Relaxed point defects in TaAsMg4Cu6O12 (C2/m)

Each is one defect in a periodic cell, named by the atoms that it adds and removes. Nearby atoms may have rearranged, and its site needn't be the most stable one. Unless it was free, the lattice is the bulk crystal's, which may come from another functional.

One interstitial Mg atom (As4Cu24Mg17O48Ta4, charge +2), loosely relaxed in r2SCAN:
97
Lattice="-1.5629 0 10.3952 -0.7814 9.1219 5.1976 -11.5295 0 0.0268" pbc="T T T"
O -10.614 1.5 1.002
O -4.922 0.005 1.195
Cu -3.095 0.124 1.411
Cu -8.824 1.396 1.398
O -1.268 0.016 1.506
O -6.999 1.347 1.667
Mg -0.401 1.568 2.582
Mg -6.131 2.986 2.598
O -5.282 1.358 3.539
O -11.084 3.207 3.55
Cu -3.438 4.556 3.518
O -11.087 5.916 3.547
O -5.265 4.559 3.696
Cu -3.464 1.403 3.825
Cu -9.256 3.154 3.839
Cu -9.258 5.975 3.833
O -1.649 4.558 3.967
O -1.677 1.464 4.216
O -7.445 3.042 4.223
O -7.447 6.078 4.223
Ta -12.227 0.01 5.226
Mg -6.513 1.476 5.195
Mg -0.813 3.072 5.165
Ta -6.675 4.561 5.171
Mg -0.815 6.048 5.164
Mg -6.512 7.643 5.195
Ta -12.225 9.111 5.225
Mg -3.765 4.56 6.087
O -11.417 1.526 6.215
O -5.525 3.18 6.161
O -5.522 5.939 6.16
O -11.415 7.595 6.216
O -11.58 4.562 6.394
Cu -9.603 1.438 6.599
Cu -9.719 4.565 6.645
Cu -9.6 7.677 6.599
O -7.853 4.561 6.732
O -2.218 3.248 6.777
O -2.218 5.872 6.775
O -7.756 1.378 6.854
O -7.753 7.74 6.855
Cu -3.993 2.275 6.991
Cu -3.99 6.848 6.987
As -6.931 -0.001 7.801
Mg -1.213 1.55 7.777
Mg -6.927 3.008 7.807
As -1.236 4.56 7.779
Mg -6.926 6.112 7.809
Mg -1.213 7.571 7.776
As -6.929 9.12 7.802
O -6.069 1.365 8.748
O -11.916 3.196 8.701
O -11.917 5.925 8.699
O -6.066 7.754 8.751
O -11.801 0.002 8.864
O -6.078 4.56 8.876
O -11.801 9.119 8.866
Cu -9.966 0.005 8.957
Cu -10.07 3.142 8.973
Cu -4.259 4.562 9.038
Cu -10.07 5.981 8.972
Cu -9.966 9.107 8.956
Cu -4.276 1.339 9.182
O -2.432 4.56 9.19
Cu -4.275 7.779 9.183
O -8.136 9.118 9.2
O -2.463 1.46 9.432
O -8.271 3.066 9.4
O -8.272 6.052 9.399
O -2.463 7.66 9.43
Mg -7.35 1.485 10.392
Mg -1.578 3.073 10.382
Ta -7.418 4.558 10.387
Mg -1.578 6.047 10.381
Mg -7.35 7.634 10.394
O -6.439 3.088 11.351
O -6.44 6.03 11.35
O -12.178 7.62 11.397
O -12.286 4.561 11.592
O -6.486 9.117 11.59
Cu -4.637 3.123 11.703
Cu -4.637 5.986 11.694
Cu -10.388 7.718 11.796
Cu -4.658 9.001 11.803
Cu -10.457 4.563 11.858
O -2.832 9.104 11.901
O -2.824 3.195 12.034
O -8.62 4.559 11.959
O -2.826 5.922 12.031
O -8.562 7.769 12.063
As -1.96 4.56 12.967
Mg -7.693 6.132 12.993
Mg -1.967 7.552 12.977
O -6.845 7.762 13.933
Cu -5.028 7.721 14.222
O -8.917 9.12 14.398
O -3.241 7.657 14.612

One interstitial Mg atom (As4Cu24Mg17O48Ta4, charge +1, atomic moments summing to 0.9 μB), loosely relaxed in r2SCAN:
97
Lattice="-1.5629 0 10.3952 -0.7814 9.1219 5.1976 -11.5295 0 0.0268" pbc="T T T"
Ta -11.458 0.007 0.032
O -10.605 1.505 1.02
O -4.922 0.012 1.18
Cu -3.095 0.275 1.403
Cu -8.814 1.401 1.385
O -1.27 0.075 1.51
O -6.992 1.352 1.655
Mg -11.911 1.57 2.632
Mg -6.135 2.988 2.593
As -0.403 4.559 2.606
O -5.29 1.354 3.537
O -11.09 3.204 3.584
Cu -3.451 4.553 3.623
O -11.093 5.918 3.582
O -5.278 4.56 3.67
Cu -3.475 1.394 3.88
Cu -9.265 3.171 3.869
Cu -9.267 5.959 3.863
O -1.65 4.558 3.987
O -1.674 1.438 4.215
O -7.448 3.047 4.214
O -7.45 6.074 4.213
Mg -6.553 1.472 5.176
Mg -0.851 3.07 5.196
Ta -6.635 4.562 5.166
Mg -0.855 6.05 5.195
Mg -6.549 7.648 5.177
O -11.436 1.507 6.228
O -5.544 3.175 6.168
O -5.543 5.946 6.167
O -11.437 7.613 6.228
O -11.524 4.562 6.361
Mg -3.725 4.56 6.428
Cu -3.951 2.063 6.516
Cu -9.621 1.437 6.601
Cu -9.687 4.561 6.573
Cu -3.961 7.055 6.569
Cu -9.621 7.681 6.601
O -2.303 3.094 6.687
O -7.833 4.56 6.731
O -2.308 6.028 6.684
O -7.768 1.372 6.838
O -7.766 7.746 6.839
As -6.931 0.002 7.788
Mg -1.272 1.565 7.763
Mg -6.91 3.008 7.791
Mg -6.912 6.111 7.792
Mg -1.273 7.556 7.764
As -6.929 9.116 7.789
As -12.678 4.561 7.893
O -6.068 1.366 8.717
O -6.066 7.753 8.721
O -11.877 3.144 8.774
O -11.878 5.979 8.772
O -11.806 0.013 8.872
O -6.061 4.56 8.873
O -11.806 9.105 8.873
Cu -9.974 0.04 8.95
Cu -4.255 1.393 9.047
Cu -10.044 3.075 9.002
Cu -10.046 6.058 9.003
Cu -9.975 9.065 8.95
Cu -4.258 7.725 9.069
O -8.141 0.009 9.187
Cu -4.265 4.564 9.228
O -8.141 9.107 9.186
O -2.467 1.471 9.431
O -8.241 3.064 9.393
O -2.457 4.56 9.361
O -8.242 6.055 9.393
O -2.467 7.649 9.435
Mg -7.331 1.488 10.377
Mg -1.581 3.071 10.425
Ta -7.397 4.559 10.38
Mg -1.58 6.049 10.424
Mg -7.331 7.631 10.378
Ta -13.02 9.113 10.429
O -6.437 3.087 11.354
O -6.436 6.032 11.353
O -12.168 7.614 11.416
O -12.275 4.561 11.642
O -6.486 9.109 11.574
Cu -4.637 3.129 11.732
Cu -4.635 5.985 11.722
Cu -10.375 7.705 11.78
Cu -4.658 8.846 11.798
Cu -10.449 4.567 11.881
O -8.612 4.561 11.939
O -2.832 9.046 11.906
O -2.826 3.191 12.076
O -2.826 5.927 12.074
O -8.554 7.764 12.051
Mg -7.696 6.131 12.988
Mg -13.476 7.55 13.028
O -6.853 7.766 13.932
Cu -5.039 7.735 14.275
O -3.239 7.683 14.61

One interstitial Ta atom (As4Cu24Mg16O48Ta5, charge +5), loosely relaxed in r2SCAN:
97
Lattice="-1.5629 0 10.3952 -0.7814 9.1219 5.1976 -11.5295 0 0.0268" pbc="T T T"
O -10.626 1.55 1.056
O -1.271 0.073 1.586
O -7.022 1.264 1.634
Cu -8.867 1.371 1.558
Mg -6.17 2.881 2.521
As -0.417 4.624 2.634
Mg -11.922 1.645 2.677
O -5.272 1.289 3.499
O -11.067 3.272 3.595
O -5.268 4.476 3.594
O -11.062 5.994 3.58
O -11.056 0.076 3.821
Cu -9.24 3.092 3.784
Cu -3.427 4.58 3.764
Cu -9.246 6.004 3.786
Cu -9.219 0.03 3.88
Cu -3.455 1.375 3.887
O -1.603 4.641 4.057
O -7.447 2.986 4.178
O -7.473 5.929 4.206
O -1.646 1.576 4.333
Ta -6.467 4.428 5.068
Mg -6.452 1.38 5.172
Mg -12.296 3.178 5.234
Mg -0.826 6.154 5.171
Mg -6.559 7.532 5.189
O -5.623 3.023 6.16
Cu -9.561 5.556 6.163
O -5.765 5.888 6.21
O -11.415 7.715 6.209
Cu -9.431 1.106 6.417
O -5.718 8.998 6.397
O -11.023 2.027 6.525
O -11.33 4.627 6.543
Cu -3.815 0.026 6.632
Cu -3.808 3.153 6.603
Cu -3.924 5.906 6.578
Cu -9.626 7.859 6.561
Cu -3.889 9.112 6.643
O -8.254 4.188 6.665
O -1.958 0.146 6.776
O -7.664 1.228 6.811
O -2.051 5.966 6.841
O -7.823 7.697 6.842
O -1.951 3.274 6.902
Ta -9.923 3.376 7.517
Mg -6.844 2.845 7.759
As -1.261 4.685 7.838
Mg -6.968 6.084 7.801
Mg -12.672 7.622 7.789
As -6.931 9.044 7.787
Mg -12.652 1.643 7.886
O -6.06 1.263 8.748
O -6.125 7.682 8.737
O -11.639 3.336 8.753
O -6.145 4.443 8.774
O -11.885 6.004 8.785
O -11.783 0.095 8.96
Cu -4.241 1.436 9.039
Cu -4.273 4.47 8.957
Cu -10.062 6 8.996
Cu -4.317 7.676 9.004
O -8.593 3.074 9.055
O -2.401 4.579 9.229
O -8.161 9.075 9.193
O -2.439 1.607 9.425
O -8.286 5.962 9.374
O -2.522 7.568 9.367
Cu -10.202 2.802 10.108
Ta -1.781 9.019 10.291
Ta -1.628 0.085 10.399
Mg -7.293 1.303 10.385
Ta -7.293 4.557 10.377
Mg -7.356 7.602 10.372
Mg -1.64 3.137 10.489
Mg -13.077 6.049 10.483
O -6.511 2.966 11.22
O -6.43 5.958 11.319
O -12.194 7.762 11.379
O -12.282 4.602 11.649
O -6.425 8.992 11.595
Cu -4.689 3.157 11.683
Cu -10.396 7.703 11.734
O -8.634 4.462 11.844
Cu -4.627 5.969 11.764
Cu -10.462 4.518 11.885
O -8.575 7.676 12.022
O -2.873 3.267 12.116
O -2.806 5.997 12.086
Mg -7.77 6.06 12.955
As -7.653 9.002 12.986
Mg -13.43 7.645 13.054
O -6.857 7.634 13.92
Cu -5.036 7.673 14.205
Cu -10.738 9.114 14.195
O -8.91 9.028 14.364
O -3.248 7.733 14.605

One interstitial Ta atom (As4Cu24Mg16O48Ta5, charge +4, atomic moments summing to 0.9 μB), loosely relaxed in r2SCAN:
97
Lattice="-1.5629 0 10.3952 -0.7814 9.1219 5.1976 -11.5295 0 0.0268" pbc="T T T"
O -10.627 1.546 1.078
O -1.272 0.087 1.587
O -7.017 1.264 1.646
Cu -8.865 1.354 1.575
Mg -6.151 2.896 2.552
Mg -0.399 1.654 2.653
O -5.277 1.278 3.506
O -11.09 3.285 3.596
O -5.304 4.463 3.65
O -11.081 6.007 3.566
Cu -9.254 6.03 3.732
O -11.05 0.1 3.825
Cu -9.265 3.118 3.799
Cu -3.457 4.572 3.8
Cu -9.214 0.01 3.878
Cu -3.466 1.382 3.898
O -1.617 4.657 4.063
O -7.474 2.951 4.17
O -7.485 5.956 4.178
O -1.653 1.579 4.321
Ta -6.583 4.426 5.127
Mg -6.466 1.376 5.17
Mg -0.794 3.182 5.205
Mg -0.81 6.163 5.176
Mg -6.555 7.531 5.183
O -5.633 3.018 6.135
Cu -9.468 5.494 6.06
O -5.761 5.893 6.188
O -11.417 7.722 6.212
Cu -9.435 1.066 6.376
O -5.719 8.999 6.395
O -11.064 1.947 6.47
Cu -3.826 3.094 6.538
O -11.18 4.581 6.46
Cu -3.934 5.97 6.542
Cu -3.825 0.057 6.626
Cu -9.626 7.811 6.573
Cu -3.89 9.114 6.643
O -8.095 4.232 6.674
O -1.969 0.149 6.782
O -7.677 1.235 6.821
O -2.078 6.029 6.826
O -7.818 7.689 6.838
O -2.003 3.233 6.862
Ta -10.005 3.323 7.461
Mg -6.823 2.863 7.766
Mg -6.963 6.063 7.797
Mg -12.665 7.651 7.803
As -6.932 9.035 7.79
Mg -12.663 1.653 7.88
As -1.344 4.732 7.855
O -6.05 1.261 8.742
O -6.119 7.673 8.728
O -11.494 3.236 8.764
O -6.123 4.462 8.801
O -11.887 6.095 8.833
Cu -9.954 0.012 9.006
O -11.787 0.092 8.961
Cu -4.23 1.436 9.037
Cu -4.286 4.509 9.016
Cu -10.073 6.079 9.016
Cu -4.314 7.676 9.007
O -8.484 3.125 9.077
O -8.157 9.053 9.198
O -2.437 4.605 9.285
O -2.424 1.624 9.432
O -8.291 5.985 9.365
O -2.521 7.612 9.39
Cu -10.104 2.664 10.078
Ta -7.374 4.51 10.34
Ta -1.76 9.051 10.314
Ta -1.618 0.093 10.404
Mg -7.281 1.316 10.386
Mg -7.336 7.57 10.38
Mg -1.619 3.141 10.5
Mg -13.071 6.075 10.496
O -6.509 2.975 11.237
O -6.454 5.919 11.304
O -12.193 7.778 11.403
O -12.295 4.61 11.649
O -6.433 8.995 11.59
Cu -4.694 3.153 11.696
Cu -4.648 5.939 11.741
Cu -10.392 7.678 11.749
O -8.649 4.448 11.868
Cu -10.473 4.484 11.861
O -8.568 7.669 12.032
O -2.877 3.27 12.115
O -2.825 6.004 12.084
As -1.999 4.633 13.027
Mg -7.729 6.027 12.963
As -7.656 9.002 12.985
Mg -13.452 7.655 13.055
O -6.855 7.638 13.921
Cu -5.039 7.683 14.226
O -8.905 9.037 14.37
O -3.249 7.743 14.613

One interstitial As atom (As5Cu24Mg16O48Ta4, charge +3), loosely relaxed in r2SCAN:
97
Lattice="-1.5629 0 10.3952 -0.7814 9.1219 5.1976 -11.5295 0 0.0268" pbc="T T T"
O -10.638 1.466 0.987
Cu -8.845 1.355 1.308
O -7.048 1.352 1.675
Mg -0.432 1.551 2.578
Mg -6.158 2.965 2.571
Cu -9.194 2.907 3.165
O -11.052 3.17 3.52
O -5.337 1.382 3.556
O -5.218 4.504 3.603
O -11.008 5.887 3.575
O -11.045 0.018 3.701
Cu -3.375 4.505 3.731
Cu -9.219 0.025 3.786
Cu -3.501 1.428 3.816
O -7.392 0.005 4.035
O -1.559 4.548 4.008
Cu -9.208 5.791 3.971
O -1.706 1.504 4.218
O -7.395 5.908 4.313
O -7.493 3.089 4.372
Ta -0.842 0.001 5.183
Mg -6.491 1.419 5.247
Mg -0.785 3.076 5.198
Ta -6.169 4.618 5.244
Mg -0.788 6.045 5.193
Mg -6.6 7.649 5.23
As -9.044 3.558 5.423
O -11.387 1.481 6.199
O -5.621 3.027 6.22
O -11.411 7.653 6.195
O -5.627 6.11 6.285
O -11.475 4.595 6.447
O -5.766 9.114 6.424
Cu -9.591 1.385 6.573
Cu -3.813 3.169 6.576
O -7.831 4.438 6.65
Cu -3.82 5.998 6.644
Cu -9.635 7.722 6.605
Cu -3.929 9.118 6.643
O -2.056 0.006 6.741
O -2.091 9.112 6.723
O -7.779 1.335 6.881
O -1.997 3.214 6.859
Cu -9.745 5.191 6.947
O -2.006 5.933 6.873
O -7.822 7.739 6.894
Mg -12.679 1.569 7.827
As -12.701 4.57 7.841
Mg -12.688 7.571 7.826
As -6.956 9.119 7.832
Mg -6.902 2.942 7.854
Mg -6.945 6.159 7.87
O -6.09 1.309 8.773
O -11.833 3.213 8.768
O -6.062 4.562 8.833
O -11.836 5.942 8.79
O -6.101 7.779 8.777
O -11.817 0 8.904
Cu -9.998 0.015 8.98
Cu -4.264 1.373 9.039
Cu -4.219 4.567 8.963
Cu -4.272 7.732 9.035
Cu -10.024 3.172 9.083
O -2.388 4.566 9.2
Cu -10.05 6.018 9.205
O -2.471 1.498 9.399
O -8.226 3.079 9.428
O -2.477 7.634 9.409
O -8.238 6.026 9.455
Mg -7.35 1.46 10.408
Mg -1.564 3.079 10.387
Ta -7.261 4.537 10.417
Mg -1.58 6.049 10.397
Mg -7.339 7.626 10.429
O -6.421 3.039 11.378
O -6.418 6.031 11.399
O -12.185 7.656 11.388
O -12.251 4.565 11.597
O -6.506 9.076 11.64
Cu -10.42 4.582 11.73
Cu -10.403 7.734 11.747
Cu -4.623 3.141 11.762
Cu -4.614 5.978 11.797
O -8.602 4.534 11.937
Cu -4.671 9.08 11.868
O -2.805 3.21 12.038
O -2.784 5.927 12.077
O -8.598 7.741 12.081
As -13.472 4.554 13.007
Mg -7.76 6.107 12.982
Mg -13.442 7.556 13.026
As -7.714 9.075 13.038
O -6.897 7.705 13.975
Cu -5.055 7.678 14.216
O -8.96 9.095 14.415
O -3.251 7.61 14.593
Ta -2.419 9.117 15.57

One interstitial As atom (As5Cu24Mg16O48Ta4, charge +2, atomic moments summing to 0.9 μB), loosely relaxed in r2SCAN:
97
Lattice="-1.5629 0 10.3952 -0.7814 9.1219 5.1976 -11.5295 0 0.0268" pbc="T T T"
O -10.639 1.461 0.99
Cu -8.839 1.334 1.284
O -7.043 1.353 1.667
Mg -0.439 1.545 2.583
Mg -6.168 2.975 2.583
Cu -9.187 2.828 3.16
O -5.337 1.376 3.55
O -11.053 3.159 3.523
O -5.21 4.514 3.605
O -11.027 5.894 3.562
O -11.05 0.013 3.699
Cu -3.374 4.506 3.742
Cu -9.22 0.034 3.782
Cu -3.504 1.421 3.812
O -7.392 0.007 4.027
O -1.558 4.54 4.018
Cu -9.203 5.787 3.972
O -1.711 1.49 4.217
O -7.457 3.103 4.333
O -7.363 5.947 4.295
Ta -0.825 0 5.198
Mg -6.513 1.439 5.242
Mg -0.791 3.063 5.203
Ta -6.196 4.626 5.235
Mg -12.302 6.036 5.227
Mg -6.589 7.652 5.219
As -9.09 3.634 5.354
O -11.424 1.472 6.21
O -5.617 3.034 6.215
O -11.414 7.646 6.204
O -5.613 6.115 6.277
O -5.759 9.117 6.42
O -11.473 4.589 6.465
Cu -9.597 1.449 6.552
Cu -3.816 3.168 6.578
Cu -3.813 5.997 6.642
Cu -9.634 7.707 6.606
Cu -3.924 9.117 6.644
O -7.8 4.489 6.668
O -2.087 9.107 6.724
O -7.769 1.329 6.888
O -2.003 3.209 6.865
O -2.001 5.928 6.878
O -7.817 7.743 6.885
Cu -9.728 5.139 7.012
Mg -12.69 1.56 7.83
Mg -6.92 2.955 7.833
As -12.699 4.562 7.848
Mg -12.695 7.566 7.835
As -6.954 9.117 7.825
Mg -6.95 6.15 7.852
O -6.084 1.327 8.771
O -11.837 3.204 8.777
O -6.06 4.565 8.843
O -11.844 5.938 8.802
O -6.103 7.774 8.77
Cu -9.992 0.014 8.973
Cu -4.262 1.383 9.041
Cu -4.22 4.565 8.964
Cu -4.274 7.721 9.033
Cu -10.023 3.163 9.073
O -2.39 4.559 9.206
Cu -10.056 6.026 9.229
O -2.468 1.492 9.406
O -8.225 3.084 9.427
O -2.481 7.632 9.415
O -8.237 6.033 9.455
Mg -7.343 1.464 10.402
Mg -1.564 3.074 10.394
Ta -7.268 4.542 10.418
Mg -1.589 6.046 10.402
Mg -7.339 7.634 10.426
O -6.426 3.044 11.383
O -6.421 6.038 11.395
O -12.19 7.642 11.39
O -12.256 4.559 11.602
O -6.5 9.084 11.625
Cu -4.628 3.138 11.769
Cu -10.424 4.59 11.758
Cu -4.622 5.977 11.792
Cu -10.401 7.724 11.756
O -8.601 4.544 11.937
Cu -4.671 9.072 11.861
O -2.842 9.108 11.944
O -2.808 3.204 12.043
O -2.797 5.916 12.073
O -8.59 7.743 12.077
As -13.468 4.552 13.014
Mg -7.752 6.119 12.985
Mg -13.449 7.544 13.026
As -7.715 9.092 13.026
O -6.882 7.726 13.966
O -12.601 9.114 14.103
Cu -5.047 7.69 14.217
O -8.951 9.101 14.417
O -3.248 7.602 14.603
Ta -2.408 9.106 15.571

O in place of one Cu atom (As4Cu23Mg16O49Ta4, charge -1), loosely relaxed in r2SCAN:
96
Lattice="-1.5629 0 10.3952 -0.7814 9.1219 5.1976 -11.5295 0 0.0268" pbc="T T T"
Ta -11.444 -0.001 0.079
O -10.62 1.508 1.051
Cu -3.087 0.008 1.407
O -1.276 0.006 1.517
Cu -8.83 1.369 1.538
O -6.963 1.35 1.644
Mg -0.417 1.559 2.63
Mg -6.142 2.983 2.588
As -0.401 4.565 2.619
O -5.287 1.347 3.537
O -11.076 3.214 3.586
O -11.078 5.931 3.575
O -11.155 0.002 3.677
O -5.278 4.551 3.656
Cu -9.245 3.155 3.827
Cu -3.441 4.561 3.76
Cu -9.244 5.985 3.809
Cu -3.477 1.416 3.881
O -1.614 4.573 4.025
O -7.443 3.054 4.202
O -7.442 6.051 4.194
O -1.701 1.518 4.272
Ta -12.217 0.003 5.2
Mg -6.551 1.49 5.192
Mg -0.798 3.084 5.221
Ta -6.577 4.556 5.178
Mg -12.311 6.057 5.246
Mg -6.542 7.631 5.175
O -11.412 1.508 6.239
O -5.652 3.078 6.16
O -5.646 6.03 6.154
O -11.404 7.626 6.256
O -5.684 9.118 6.347
O -11.499 4.566 6.435
Cu -3.884 0.004 6.606
Cu -9.622 1.435 6.63
Cu -3.86 3.142 6.578
Cu -3.856 5.966 6.569
O -2.065 0.002 6.74
Cu -9.664 4.564 6.669
O -7.823 4.559 6.723
O -7.786 1.356 6.85
Cu -9.632 7.782 6.846
O -7.741 7.76 6.845
O -2.041 3.207 6.877
O -2.038 5.926 6.877
As -6.872 9.112 7.736
Mg -1.21 1.548 7.801
Mg -6.922 2.992 7.783
As -1.181 4.562 7.816
Mg -6.921 6.126 7.785
Mg -1.206 7.569 7.828
O -6.066 1.357 8.714
O -6.06 7.758 8.735
O -11.858 3.197 8.773
O -11.858 5.914 8.78
O -9.53 9.064 8.759
O -11.8 0.002 8.898
O -6.057 4.556 8.854
Cu -9.966 -0.001 8.962
Cu -4.239 1.399 9.02
Cu -10.025 3.134 9.005
Cu -4.221 4.551 8.957
Cu -10.023 5.987 9.009
Cu -4.255 7.702 9.081
O -2.394 4.552 9.222
O -8.099 9.108 9.167
O -2.451 1.471 9.449
O -8.222 3.059 9.393
O -8.22 6.055 9.399
O -2.481 7.609 9.471
Mg -7.318 1.48 10.371
Mg -1.568 3.069 10.415
Ta -7.358 4.554 10.375
Mg -1.576 6.043 10.417
Mg -7.323 7.617 10.392
O -6.428 3.079 11.354
O -6.431 6.03 11.36
O -12.193 7.621 11.437
O -12.283 4.562 11.633
O -6.505 9.118 11.557
Cu -4.638 3.147 11.775
Cu -4.64 5.972 11.772
Cu -10.402 7.686 11.827
Cu -10.448 4.555 11.868
O -8.606 4.551 11.919
O -8.565 7.753 12.048
O -2.819 3.199 12.077
O -2.822 5.919 12.074
Mg -7.703 6.117 12.981
Mg -1.991 7.579 12.997
As -7.705 9.115 12.975
O -6.846 7.754 13.914
Cu -5.021 7.72 14.221
O -8.911 9.116 14.386
O -3.232 7.655 14.648

O in place of one Cu atom (As4Cu23Mg16O49Ta4, charge -3), loosely relaxed in r2SCAN:
96
Lattice="-1.5629 0 10.3952 -0.7814 9.1219 5.1976 -11.5295 0 0.0268" pbc="T T T"
Ta -11.331 0.041 0.113
O -10.771 1.585 1.012
O -8.34 1.26 1.069
O -6.937 1.437 1.522
Mg -0.412 1.573 2.591
Mg -6.169 2.977 2.628
O -11.092 3.228 3.571
O -11.076 5.939 3.56
O -11.01 0.006 3.7
O -5.298 4.615 3.684
O -5.175 1.77 3.8
Cu -3.457 4.537 3.796
Cu -9.247 5.985 3.79
Cu -9.284 3.187 3.881
Cu -3.427 1.721 4.01
O -1.614 4.592 4.026
O -1.624 1.496 4.238
O -7.497 3.087 4.233
O -7.466 6.038 4.22
Ta -12.257 0.008 5.229
Mg -6.524 1.456 5.184
Mg -0.782 3.098 5.206
Ta -6.553 4.539 5.203
Mg -0.786 6.089 5.206
Mg -6.55 7.618 5.184
O -5.526 9.048 6.057
O -11.408 1.513 6.23
O -5.682 3.103 6.232
O -5.669 6.006 6.189
O -11.339 7.6 6.23
O -11.511 4.571 6.424
Cu -9.627 8.515 6.366
Cu -3.771 9.028 6.396
Cu -3.867 3.136 6.544
Cu -9.604 1.398 6.591
Cu -3.871 6.006 6.597
O -2.047 0.01 6.698
Cu -9.687 4.476 6.658
O -7.86 4.525 6.735
O -7.801 7.701 6.823
O -1.984 9.08 6.755
O -7.779 1.333 6.851
O -2.043 3.208 6.852
O -2.034 5.929 6.869
Mg -1.214 1.566 7.801
Mg -6.961 2.963 7.797
As -1.193 4.563 7.802
Mg -7.009 6.083 7.796
Mg -12.676 7.562 7.822
As -6.808 8.979 7.803
O -6.051 1.347 8.68
O -11.811 0.024 8.829
O -11.875 3.212 8.767
O -11.875 5.917 8.779
O -6.089 4.479 8.878
O -6.007 7.368 8.92
Cu -9.971 0.024 8.962
Cu -4.23 1.346 9.004
Cu -10.046 3.096 9.047
Cu -4.252 4.583 8.956
Cu -10.074 5.909 9.126
Cu -4.227 7.453 9.144
Cu -9.969 9.094 9.147
O -2.416 4.572 9.202
O -2.447 1.458 9.398
O -8.236 3.024 9.403
O -8.28 5.981 9.442
O -2.425 7.652 9.43
O -8.179 9.071 9.363
Mg -7.242 1.426 10.355
Mg -1.638 3.077 10.39
Ta -7.362 4.505 10.399
Mg -1.585 6.053 10.409
Mg -7.321 7.589 10.405
O -6.437 3.058 11.379
O -6.463 5.966 11.409
O -12.202 7.628 11.432
O -12.31 4.579 11.613
O -6.488 9.083 11.593
Cu -4.668 3.16 11.833
Cu -10.474 4.582 11.835
Cu -4.659 5.97 11.761
Cu -10.399 7.699 11.801
Cu -4.663 9.113 11.83
O -8.638 4.532 11.942
O -2.851 3.242 12.086
O -2.835 5.95 12.062
O -8.571 7.723 12.061
As -1.977 4.587 13.003
Mg -7.742 6.103 12.998
Mg -2.004 7.589 13.02
As -7.694 9.086 12.981
O -6.84 7.715 13.889
Cu -5.018 7.731 14.269
O -8.917 9.095 14.353
O -3.215 7.668 14.649

O in place of one Cu atom (As4Cu23Mg16O49Ta4, charge -2, atomic moments summing to 0.9 μB), loosely relaxed in r2SCAN:
96
Lattice="-1.5629 0 10.3952 -0.7814 9.1219 5.1976 -11.5295 0 0.0268" pbc="T T T"
Ta -11.336 0.05 0.105
O -10.758 1.574 1.013
O -8.371 1.234 1.191
O -6.939 1.406 1.579
Mg -0.407 1.57 2.586
Mg -6.161 2.987 2.623
O -5.247 1.473 3.621
O -11.086 3.222 3.57
O -11.072 5.938 3.558
O -11.01 0.009 3.7
O -5.285 4.557 3.685
Cu -3.445 4.526 3.79
Cu -9.239 5.983 3.789
Cu -3.46 1.557 3.907
Cu -9.272 3.181 3.882
O -1.609 4.588 4.021
O -1.652 1.492 4.226
O -7.471 3.058 4.221
O -7.45 6.038 4.215
Ta -12.264 0.007 5.227
Mg -6.534 1.456 5.195
Mg -0.788 3.093 5.199
Ta -6.579 4.543 5.204
Mg -0.784 6.087 5.202
Mg -6.547 7.62 5.21
O -11.408 1.511 6.219
O -5.662 3.071 6.188
O -5.664 6.004 6.191
O -11.349 7.599 6.226
O -5.613 9.071 6.279
O -11.506 4.567 6.417
Cu -9.634 8.475 6.374
Cu -3.856 3.129 6.538
Cu -3.808 9.035 6.511
Cu -9.606 1.409 6.598
Cu -3.863 5.998 6.594
O -2.055 0.008 6.697
Cu -9.682 4.463 6.657
O -7.849 4.521 6.739
O -2.003 9.082 6.744
O -7.812 7.711 6.836
O -7.777 1.339 6.866
O -2.039 3.202 6.851
O -2.03 5.929 6.865
Mg -1.207 1.561 7.799
Mg -6.931 2.972 7.799
As -1.186 4.563 7.796
Mg -6.998 6.096 7.797
Mg -12.676 7.563 7.817
As -6.875 9.018 7.819
O -6.058 1.347 8.715
O -11.797 0.02 8.831
O -11.867 3.209 8.76
O -11.87 5.919 8.775
O -6.042 7.586 8.817
O -6.078 4.528 8.877
Cu -9.962 0.006 8.98
Cu -4.235 1.349 9.017
Cu -10.034 3.119 9.026
Cu -4.24 4.592 8.958
Cu -10.066 5.92 9.126
Cu -4.235 7.566 9.07
Cu -9.964 9.111 9.077
O -2.407 4.566 9.201
O -8.154 9.084 9.305
O -2.455 1.458 9.39
O -8.227 3.03 9.405
O -8.262 6.02 9.435
O -2.436 7.647 9.42
Mg -7.251 1.445 10.378
Mg -1.623 3.069 10.389
Ta -7.376 4.522 10.397
Mg -1.582 6.052 10.403
Mg -7.325 7.602 10.415
O -6.436 3.068 11.384
O -6.442 5.994 11.388
O -12.196 7.63 11.423
O -12.303 4.578 11.61
O -6.495 9.091 11.598
Cu -4.658 3.167 11.827
Cu -10.469 4.607 11.837
Cu -4.643 5.972 11.759
Cu -10.396 7.689 11.81
Cu -4.668 9.115 11.832
O -8.63 4.547 11.944
O -2.842 3.238 12.081
O -2.824 5.951 12.062
O -8.564 7.727 12.077
As -1.967 4.583 13
Mg -7.706 6.103 13.005
Mg -1.997 7.59 13.017
As -7.7 9.093 12.997
O -6.842 7.731 13.932
Cu -5.017 7.737 14.28
O -8.904 9.103 14.395
O -3.22 7.672 14.644
